Relaxed structures from a DFT study of the aqueous cleavage of the Si-C bond of Si(OH)3-CH2NH2 (a cluster model of a low-k film, as made or after a plasma) by F⁻; 3 further explicit waters

They can include metastable forms and fragments. Learned potentials proposed many of the starting structures.

The reactants' complex (1 C, 1 F, 13 H, 1 N, 6 O and 1 Si atoms, charge -1, singlet), relaxed in B3LYP-D4 in a continuum of water:
23
pbc="F F F"
N 1.549 1.038 -0.8
C 1.973 0.402 0.487
Si 0.643 -0.735 1.234
O 0.479 -2.012 0.192
O 1.336 -1.454 2.568
O -0.694 0.066 1.55
F 0.417 -0.927 -2.166
O -1.971 0.195 -1.995
O -1.033 2.139 -0.11
O -2.905 -0.832 0.443
H 2.305 1.578 -1.232
H 1.209 0.304 -1.484
H 2.236 1.206 1.191
H 2.889 -0.173 0.286
H 0.416 -1.721 -0.762
H 1.206 -0.999 3.413
H -1.429 1.647 -0.862
H -2.368 -0.243 -1.208
H -1.084 -0.24 -2.098
H -2.907 -1.798 0.501
H -0.948 1.426 0.588
H 0.74 1.674 -0.644
H -2.057 -0.54 0.908

The products' complex (1 C, 1 F, 13 H, 1 N, 6 O and 1 Si atoms, charge -1, singlet), relaxed in B3LYP-D4 in a continuum of water:
23
pbc="F F F"
N -1.436 -1.74 0.254
C -0.137 -2.059 -0.356
Si -0.713 1.746 -0.483
O 0.86 1.622 -0.447
O -1.373 1.433 -1.972
O -1.575 0.864 0.589
F -1.169 3.276 -0.121
O 2.134 0.345 -2.387
O 2.094 0.588 1.626
O -0.286 0.768 3.099
H -1.533 -2.212 1.156
H -2.2 -2.087 -0.33
H -0.057 -1.553 -1.33
H 0.017 -3.14 -0.512
H 1.627 0.968 0.816
H -0.807 1.604 -2.739
H -1.559 -0.169 0.46
H 1.789 -0.56 -2.367
H 1.637 0.818 -1.655
H 0.611 0.669 2.706
H 2.26 -0.341 1.406
H 0.671 -1.681 0.287
H -0.854 0.841 2.302

An intermediate (1 C, 1 F, 13 H, 1 N, 6 O and 1 Si atoms, charge -1, singlet), relaxed in B3LYP-D4 in a continuum of water:
23
pbc="F F F"
N 0.259 -2.238 -0.939
C 0.817 -0.907 -1.359
Si -0.355 0.589 -0.856
O -0.208 0.469 0.773
O -1.661 -0.228 -1.613
O 0.702 1.631 -1.709
F -1.474 2.017 -0.724
O 2.094 1.297 1.732
O 0.021 -1.835 1.851
O -1.892 1.794 2.233
H -0.69 -2.355 -1.314
H 0.82 -3.037 -1.257
H 0.966 -0.962 -2.448
H 1.808 -0.823 -0.89
H -1.234 1.28 1.648
H -2.487 0.273 -1.562
H 0.385 2.545 -1.706
H 2.26 2.165 1.337
H 1.212 1.001 1.337
H 0.878 -1.86 2.302
H -0.059 -0.883 1.466
H 0.187 -2.293 0.103
H -2.351 2.358 1.594

A reactant or product on its own (1 C, 7 H, 1 N, 3 O and 1 Si atoms, singlet), relaxed in B3LYP-D4 in a continuum of water:
13
pbc="F F F"
N -0.84 1.731 0.264
C -0.399 0.488 0.921
Si 0.511 -0.626 -0.256
O -0.55 -0.947 -1.476
O 1.914 0.025 -0.823
O 1.071 -2.001 0.455
H -1.532 1.53 -0.459
H -1.305 2.343 0.937
H -1.221 -0.082 1.403
H 0.308 0.742 1.729
H -0.25 -1.458 -2.244
H 1.867 0.894 -1.25
H 0.427 -2.638 0.799
